Relaxed crystal structures

KSr2CuO3 (Pmma), relaxed in r2SCAN:
{"group": "Pmma", "cell": {"a": 7.521, "b": 3.734, "c": 8.74}, "sites": [["Cu", "2a", 0, 0, 0], ["O", "4i", 0.0226, 0, 0.2059], ["Sr", "2f", 0.25, 0.5, 0.2128], ["K", "2f", 0.25, 0.5, 0.7868], ["Sr", "2c", 0, 0, 0.5], ["O", "2f", 0.25, 0.5, 0.4853]]}

Sr3Bi2Cu2O8 (Ccc2), relaxed in PBEsol:
{"group": "Ccc2", "cell": {"a": 31.583, "b": 5.444, "c": 5.361}, "sites": [["Sr", "4c", 0.25, 0.25, 0], ["Sr", "8d", 0.1417, 0.2551, 0.0005], ["Cu", "8d", 0.1959, 0.2495, 0.5001], ["Bi", "8d", 0.0508, 0.2304, 0.4693], ["O", "8d", 0.1942, 0.0001, 0.7503], ["O", "8d", 0.1955, 0.4996, 0.2497], ["O", "8d", 0.1139, 0.2797, 0.5058], ["O", "8d", 0.054, 0.1492, 0.0738]]}

KSr2PbCuO4 (P-1), relaxed in r2SCAN:
{"group": "P-1", "cell": {"a": 5.287, "b": 5.269, "c": 12.051, "alpha": 102.68, "beta": 88.99, "gamma": 90.87}, "sites": [["Cu", "1a", 0, 0, 0], ["Cu", "1e", 0.5, 0.5, 0], ["O", "2i", -0.0084, 0.0784, 0.1527], ["O", "2i", 0.497, 0.5769, 0.1536], ["Sr", "2i", 0.4902, 0.0903, 0.1795], ["Sr", "2i", -0.0032, 0.5915, 0.1895], ["Pb", "2i", -0.0034, 0.2007, 0.4098], ["O", "2i", 0.3946, 0.1763, 0.3697], ["O", "2i", -0.0226, 0.6055, 0.387], ["K", "2i", 0.4874, 0.6991, 0.4057]]}

RbSr2La2BiCu3O10 (P-1), relaxed in r2SCAN:
{"group": "P-1", "cell": {"a": 5.487, "b": 5.499, "c": 19.249, "alpha": 97.27, "beta": 88.82, "gamma": 89.98}, "sites": [["Cu", "1a", 0, 0, 0], ["Cu", "1e", 0.5, 0.5, 0], ["O", "2i", 0.25, 0.2504, 0.0008], ["O", "2i", 0.2501, 0.7498, 0], ["Sr", "2i", 0.4933, 0.0404, 0.0898], ["Sr", "2i", -0.0059, 0.5396, 0.0898], ["Cu", "2i", -0.0126, 0.0801, 0.1801], ["Cu", "2i", 0.4851, 0.5803, 0.1849], ["O", "2i", 0.2337, 0.3308, 0.1884], ["O", "2i", 0.7404, 0.8308, 0.1753], ["O", "2i", 0.2342, 0.8322, 0.183], ["O", "2i", 0.7376, 0.3282, 0.1836], ["La", "2i", 0.4836, 0.0988, 0.2747], ["La", "2i", -0.0415, 0.6254, 0.2745], ["O", "2i", -0.053, 0.0993, 0.3074], ["O", "2i", 0.5292, 0.6853, 0.2962], ["Bi", "2i", 0.011, 0.2223, 0.4142], ["O", "2i", 0.3842, 0.1951, 0.399], ["O", "2i", -0.013, 0.5842, 0.3973], ["Rb", "2i", 0.4872, 0.7145, 0.4364]]}

KSr2La2BiCu3O10 (P-1), relaxed in r2SCAN:
{"group": "P-1", "cell": {"a": 5.475, "b": 5.483, "c": 18.778, "alpha": 97.27, "beta": 88.79, "gamma": 89.97}, "sites": [["Cu", "1a", 0, 0, 0], ["Cu", "1e", 0.5, 0.5, 0], ["O", "2i", 0.25, 0.2504, 0.0007], ["O", "2i", 0.2499, 0.75, 0], ["Sr", "2i", 0.4931, 0.0407, 0.0923], ["Sr", "2i", -0.0061, 0.5399, 0.0923], ["Cu", "2i", -0.0131, 0.0807, 0.1851], ["Cu", "2i", 0.4846, 0.5808, 0.1895], ["O", "2i", 0.2335, 0.3317, 0.1933], ["O", "2i", 0.7398, 0.831, 0.1802], ["O", "2i", 0.2339, 0.8325, 0.1879], ["O", "2i", 0.7369, 0.3291, 0.1884], ["La", "2i", 0.4825, 0.1007, 0.2821], ["La", "2i", -0.042, 0.6256, 0.282], ["O", "2i", -0.0502, 0.1036, 0.3144], ["O", "2i", 0.5277, 0.6849, 0.3042], ["Bi", "2i", 0.0091, 0.2208, 0.4256], ["O", "2i", 0.3848, 0.1964, 0.4107], ["O", "2i", -0.0176, 0.5875, 0.4098], ["K", "2i", 0.4813, 0.7073, 0.4391]]}

RbSr4BiCu2O8 (P-1), relaxed in r2SCAN:
{"group": "P-1", "cell": {"a": 5.304, "b": 5.312, "c": 18.414, "alpha": 90.02, "beta": 89.3, "gamma": 85.16}, "sites": [["Sr", "2i", 0.4969, 0.2505, 0.0705], ["Sr", "2i", -0.003, 0.7501, 0.0711], ["O", "2i", -0.0021, 0.2507, 0.0641], ["O", "2i", 0.4965, 0.7498, 0.0648], ["Cu", "2i", -0.0073, 0.2505, 0.1701], ["Cu", "2i", 0.4929, 0.7513, 0.1702], ["O", "2i", 0.2371, 0.4959, 0.1719], ["O", "2i", 0.7481, 0.0054, 0.1707], ["Sr", "2i", 0.4895, 0.2526, 0.2737], ["Sr", "2i", -0.011, 0.752, 0.2744], ["O", "2i", -0.0167, 0.2468, 0.2862], ["O", "2i", 0.4897, 0.7531, 0.2716], ["Bi", "2i", 0.0118, 0.2787, 0.4069], ["O", "2i", 0.3983, 0.25, 0.4034], ["O", "2i", -0.0219, 0.6645, 0.4047], ["Rb", "2i", 0.4782, 0.7517, 0.4373]]}

RbBa2Sr2BiCu2O8 (P-1), relaxed in r2SCAN:
{"group": "P-1", "cell": {"a": 5.493, "b": 5.476, "c": 18.146, "alpha": 90.05, "beta": 89.13, "gamma": 85.59}, "sites": [["Ba", "2i", 0.4961, 0.2505, 0.0767], ["Ba", "2i", -0.0035, 0.7503, 0.0769], ["O", "2i", -0.003, 0.2507, 0.0758], ["O", "2i", 0.4957, 0.75, 0.0749], ["Cu", "2i", -0.0099, 0.2514, 0.1833], ["Cu", "2i", 0.4916, 0.7518, 0.1815], ["O", "2i", 0.2323, 0.4965, 0.1858], ["O", "2i", 0.7492, 0.0047, 0.1842], ["Sr", "2i", 0.488, 0.2536, 0.2833], ["Sr", "2i", -0.0142, 0.7516, 0.2859], ["O", "2i", -0.0252, 0.251, 0.2959], ["O", "2i", 0.4878, 0.7539, 0.2834], ["Bi", "2i", 0.0116, 0.2782, 0.4202], ["O", "2i", 0.3825, 0.2498, 0.4125], ["O", "2i", -0.0244, 0.6547, 0.4203], ["Rb", "2i", 0.4753, 0.7508, 0.4368]]}
